Relaxed surfaces of Ti2AlGe3 (Amm2)

Miller indices refer to the conventional cell with roughly a = 3.7 Å, b = 3.7 Å, c = 14.1 Å. A slab's termination, or an adsorbate's site, needn't be the most stable one. Unless it was free, the lattice is the bulk crystal's, which may come from another functional.

A (100) slab with AlGe9 beyond the crystal's formula (Al6Ge24Ti10), relaxed in r2SCAN:
40
Lattice="7.2723 0 0 -1.8567 7.1107 0 0 0 29.3881" pbc="T T F"
Ge 4.801 3.007 8.785
Ge 3.695 6.614 8.818
Ge 5.816 5.271 9.224
Ge -0.392 1.662 9.272
Ge 1.85 4.185 9.454
Al 4.694 1.136 10.855
Ge 1.7 2.108 10.91
Ge 0.689 5.902 10.898
Al 3.898 4.693 10.972
Ti -0.853 3.471 11.178
Ti -1.819 7.022 11.192
Ti 2.707 0.604 12.822
Ge 4.298 2.901 12.815
Ti 1.743 4.142 12.805
Ge 3.347 6.479 12.789
Ge 0.003 1.809 12.928
Ge -0.885 5.352 12.933
Al 4.736 1.119 14.694
Ge 1.843 2.287 14.694
Ti 6.321 3.448 14.694
Al 3.786 4.692 14.694
Ge 0.945 5.82 14.694
Ti 5.405 7.002 14.694
Ge 0.003 1.809 16.46
Ge -0.885 5.352 16.455
Ti 2.707 0.604 16.566
Ge 4.298 2.901 16.573
Ti 1.743 4.142 16.583
Ge 3.347 6.479 16.6
Ti -0.853 3.471 18.21
Ti -1.819 7.022 18.196
Al 3.898 4.693 18.416
Al 4.694 1.136 18.533
Ge 1.7 2.108 18.478
Ge 0.689 5.902 18.49
Ge 1.85 4.185 19.934
Ge -0.392 1.662 20.116
Ge 5.816 5.271 20.164
Ge 4.801 3.007 20.603
Ge 3.695 6.614 20.57

A (100) slab with AlGe7Ti beyond the crystal's formula (Al3Ge13Ti5), relaxed in r2SCAN:
21
Lattice="3.6745 0 0 1.8373 7.0364 0 0 0 25.7161" pbc="T T F"
Ge 1.84 5.4 7.095
Ge 1.841 0.199 7.185
Ge 3.672 2.991 7.461
Ge 1.835 2.077 9.062
Al 3.674 5.003 9.095
Ti 3.675 0.037 9.319
Ti 3.673 2.725 10.977
Ge 1.837 4.84 10.968
Ge 1.838 0.396 11.101
Ge 1.836 2.318 12.858
Al 3.674 4.81 12.858
Ti 1.837 6.954 12.858
Ge 1.838 0.396 14.615
Ti 3.673 2.725 14.739
Ge 1.837 4.84 14.749
Ti 3.675 0.037 16.397
Al 3.674 5.003 16.621
Ge 1.835 2.077 16.654
Ge 3.672 2.991 18.255
Ge 1.841 0.199 18.531
Ge 1.84 5.4 18.621

A (100) slab with AlGe7 beyond the crystal's formula (Al6Ge22Ti10), relaxed in r2SCAN:
38
Lattice="7.2723 0 0 -1.8567 7.1107 0 0 0 29.3881" pbc="T T F"
Ge 4.97 3.071 8.757
Ge 5.815 5.354 9.235
Ge 6.744 1.479 9.261
Ge 1.864 4.177 9.526
Al 4.693 1.152 10.916
Ge 1.666 2.104 10.884
Ge 0.692 5.911 10.879
Al 3.91 4.697 10.956
Ti -0.795 3.493 11.18
Ti -1.812 7.017 11.159
Ti 2.717 0.611 12.808
Ge 4.321 2.924 12.798
Ti 1.756 4.146 12.834
Ge 3.359 6.473 12.771
Ge 0.003 1.81 12.922
Ge -0.876 5.353 12.924
Al 4.753 1.126 14.694
Ge 1.842 2.279 14.694
Ti 6.342 3.454 14.694
Al 3.809 4.7 14.694
Ge 0.945 5.834 14.694
Ti 5.428 7.01 14.694
Ge 0.003 1.81 16.466
Ge -0.876 5.353 16.464
Ti 2.717 0.611 16.58
Ge 4.321 2.924 16.59
Ti 1.756 4.146 16.554
Ge 3.359 6.473 16.617
Ti -0.795 3.493 18.209
Ti -1.812 7.017 18.229
Al 3.91 4.697 18.432
Al 4.693 1.152 18.472
Ge 1.666 2.104 18.504
Ge 0.692 5.911 18.509
Ge 1.864 4.177 19.862
Ge 6.744 1.479 20.127
Ge 5.815 5.354 20.154
Ge 4.97 3.071 20.631

A (100) slab with AlGe5Ti beyond the crystal's formula (Al4Ge14Ti7), relaxed in r2SCAN:
25
Lattice="3.6745 0 0 1.8373 7.0364 0 0 0 29.3881" pbc="T T F"
Ge 1.837 5.203 6.979
Ge 3.674 6.901 7.438
Al 3.674 4.792 9.041
Ge 1.838 2.296 9.065
Ti 3.674 0.082 9.347
Ge 1.837 4.944 10.938
Ti 3.675 2.789 10.997
Ge 1.837 0.586 11.072
Al 3.675 4.935 12.829
Ti 3.675 0.041 12.881
Ge 1.838 2.413 12.861
Ge 1.837 0.526 14.694
Ti 3.675 2.827 14.694
Ge 1.837 4.968 14.694
Ti 3.675 0.041 16.507
Ge 1.838 2.413 16.527
Al 3.675 4.935 16.559
Ge 1.837 0.586 18.316
Ti 3.675 2.789 18.391
Ge 1.837 4.944 18.45
Ti 3.674 0.082 20.042
Ge 1.838 2.296 20.323
Al 3.674 4.792 20.347
Ge 3.674 6.901 21.95
Ge 1.837 5.203 22.409

A (100) slab with Al3Ge5Ti beyond the crystal's formula (Al5Ge11Ti5), relaxed in r2SCAN:
21
Lattice="3.6745 0 0 1.8373 7.0364 0 0 0 25.7161" pbc="T T F"
Ge 1.839 0.778 6.984
Ge 1.835 5.156 7.157
Al 3.676 2.844 7.338
Al 3.673 4.895 9.14
Ge 1.838 2.146 9.156
Ti 1.837 7.025 9.174
Ge 1.837 0.345 11.025
Ti 3.674 2.716 11.03
Ge 1.837 4.842 11.003
Ge 1.837 2.248 12.858
Al 3.674 4.823 12.858
Ti 1.837 6.959 12.858
Ge 1.837 0.345 14.691
Ti 3.674 2.716 14.686
Ge 1.837 4.842 14.714
Ti 1.837 7.025 16.542
Ge 1.838 2.146 16.56
Al 3.673 4.895 16.576
Al 3.676 2.844 18.378
Ge 1.835 5.156 18.559
Ge 1.839 0.778 18.732

A (100) slab with AlGe5 beyond the crystal's formula (Al6Ge20Ti10), relaxed in r2SCAN:
36
Lattice="7.2723 0 0 -1.8567 7.1107 0 0 0 25.7161" pbc="T T F"
Ge 3.982 6.731 6.925
Ge 6.71 1.854 7.456
Ge 5.854 5.225 7.452
Ge 1.72 2.327 9.022
Ge 0.774 5.917 9.036
Al 4.73 1.166 9.109
Al 3.753 4.841 9.082
Ti -0.873 3.568 9.305
Ti 0.135 0.034 9.406
Ge 4.291 3.021 10.902
Ti 1.773 4.263 10.945
Ti 2.691 0.696 10.99
Ge 3.404 6.575 10.986
Ge 0.099 1.947 11.072
Ge -0.836 5.455 11.078
Ti 0.027 0.009 12.858
Al 4.754 1.268 12.858
Ge 1.9 2.405 12.858
Ti -0.895 3.556 12.858
Al 3.845 4.769 12.858
Ge 0.97 5.932 12.858
Ge 0.099 1.947 14.644
Ge -0.836 5.455 14.638
Ti 2.691 0.696 14.726
Ge 3.404 6.575 14.73
Ge 4.291 3.021 14.814
Ti 1.773 4.263 14.771
Ti 0.135 0.034 16.311
Ti -0.873 3.568 16.411
Al 4.73 1.166 16.607
Al 3.753 4.841 16.634
Ge 1.72 2.327 16.694
Ge 0.774 5.917 16.68
Ge 6.71 1.854 18.26
Ge 5.854 5.225 18.264
Ge 3.982 6.731 18.791

A (100) slab with Ge6Ti3 beyond the crystal's formula (Al2Ge12Ti7), relaxed in r2SCAN:
21
Lattice="3.6745 0 0 1.8373 7.0364 0 0 0 25.7161" pbc="T T F"
Ge 1.838 1.967 7.244
Ge 3.675 4.96 7.299
Ti 3.675 0.042 7.507
Ti 3.674 2.818 9.064
Ge 1.838 4.938 9.11
Ge 1.838 0.513 9.275
Ti 3.674 0.01 11.048
Ge 1.837 2.398 10.988
Al 3.674 4.91 11.022
Ge 1.837 0.548 12.858
Ti 3.674 2.793 12.858
Ge 1.837 4.951 12.858
Ti 3.674 0.01 14.668
Ge 1.837 2.398 14.728
Al 3.674 4.91 14.694
Ge 1.838 0.513 16.441
Ge 1.838 4.938 16.607
Ti 3.674 2.818 16.652
Ti 3.675 0.042 18.209
Ge 3.675 4.96 18.417
Ge 1.838 1.967 18.473

A (100) slab with Ge2Ti beyond the crystal's formula (Al3Ge11Ti7), relaxed in r2SCAN:
21
Lattice="3.6745 0 0 1.8373 7.0364 0 0 0 25.7161" pbc="T T F"
Ge 1.837 0.779 7.284
Ge 1.837 4.741 7.323
Ti 3.675 2.711 7.434
Al 3.674 4.903 9.103
Ti 1.837 7.033 9.105
Ge 1.838 2.37 9.234
Ge 1.836 0.417 10.985
Ge 1.838 4.921 11.008
Ti 3.675 2.772 11.05
Ge 1.838 2.27 12.858
Al 3.675 4.898 12.858
Ti 1.837 7.035 12.858
Ge 1.836 0.417 14.731
Ti 3.675 2.772 14.666
Ge 1.838 4.921 14.708
Ge 1.838 2.37 16.482
Al 3.674 4.903 16.613
Ti 1.837 7.033 16.612
Ti 3.675 2.711 18.283
Ge 1.837 0.779 18.432
Ge 1.837 4.741 18.393

A (100) slab with Ge6Ti2 beyond the crystal's formula (Al6Ge24Ti14), relaxed in r2SCAN:
44
Lattice="7.2723 0 0 -1.8567 7.1107 0 0 0 29.3881" pbc="T T F"
Ge 2.259 2.488 7.413
Ge 0.288 1.971 9.093
Ge -0.694 5.517 9.116
Ti 2.63 0.597 9.243
Ge 4.134 2.981 9.152
Ti 1.662 4.318 9.242
Ge 3.218 6.536 9.171
Ti 6.305 3.545 10.919
Ti 5.391 7.104 10.915
Al 4.696 1.213 10.961
Al 3.769 4.796 10.961
Ge 1.844 2.384 11.051
Ge 0.862 5.916 11.083
Ge -0.058 1.888 12.803
Ge 4.272 3.014 12.835
Ge -1.026 5.427 12.822
Ti 2.642 0.689 12.889
Ti 1.725 4.248 12.892
Ge 3.342 6.567 12.859
Al 4.703 1.232 14.694
Ge 1.718 2.349 14.694
Ti 6.307 3.537 14.694
Al 3.775 4.779 14.694
Ge 0.774 5.896 14.694
Ti 5.383 7.109 14.694
Ti 2.642 0.689 16.499
Ti 1.725 4.248 16.496
Ge 3.342 6.567 16.529
Ge -0.058 1.888 16.585
Ge 4.272 3.014 16.553
Ge -1.026 5.427 16.566
Ge 1.844 2.384 18.337
Ge 0.862 5.916 18.305
Al 4.696 1.213 18.427
Al 3.769 4.796 18.427
Ti 6.305 3.545 18.469
Ti 5.391 7.104 18.473
Ti 2.63 0.597 20.145
Ti 1.662 4.318 20.146
Ge 4.134 2.981 20.236
Ge 3.218 6.536 20.217
Ge 0.288 1.971 20.295
Ge -0.694 5.517 20.272
Ge 2.259 2.488 21.975

A (100) slab with Al2Ge4 beyond the crystal's formula (Al8Ge22Ti12), relaxed in r2SCAN:
42
Lattice="7.2723 0 0 -1.8567 7.1107 0 0 0 29.3881" pbc="T T F"
Ge 0.095 0.033 7.825
Al -0.478 2.052 9.15
Ge 4.205 2.853 9.106
Ge 3.269 6.784 9.077
Ge -0.713 5.422 9.209
Ti 2.581 0.739 9.299
Ge 1.546 2.551 10.835
Al 3.621 4.829 10.783
Ti 7.217 0.003 11.048
Ge 0.882 5.944 11.005
Al 4.668 1.299 11.067
Ti 6.178 3.7 11.078
Ti 2.542 0.787 12.843
Ge -0.098 1.969 12.828
Ge 4.155 3.119 12.822
Ge 3.317 6.615 12.846
Ti 1.647 4.325 12.851
Ge -1.039 5.536 12.885
Ti 7.161 0.083 14.694
Al 4.611 1.313 14.694
Ge 1.678 2.432 14.694
Ti 6.242 3.621 14.694
Al 3.701 4.851 14.694
Ge 0.776 6.026 14.694
Ti 2.542 0.787 16.545
Ti 1.647 4.325 16.537
Ge -1.039 5.536 16.503
Ge 3.317 6.615 16.542
Ge -0.098 1.969 16.56
Ge 4.155 3.119 16.566
Ti 7.217 0.003 18.34
Al 4.668 1.299 18.321
Ti 6.178 3.7 18.311
Ge 0.882 5.944 18.383
Ge 1.546 2.551 18.553
Al 3.621 4.829 18.605
Ti 2.581 0.739 20.089
Al -0.478 2.052 20.238
Ge -0.713 5.422 20.179
Ge 4.205 2.853 20.282
Ge 3.269 6.784 20.311
Ge 0.095 0.033 21.563
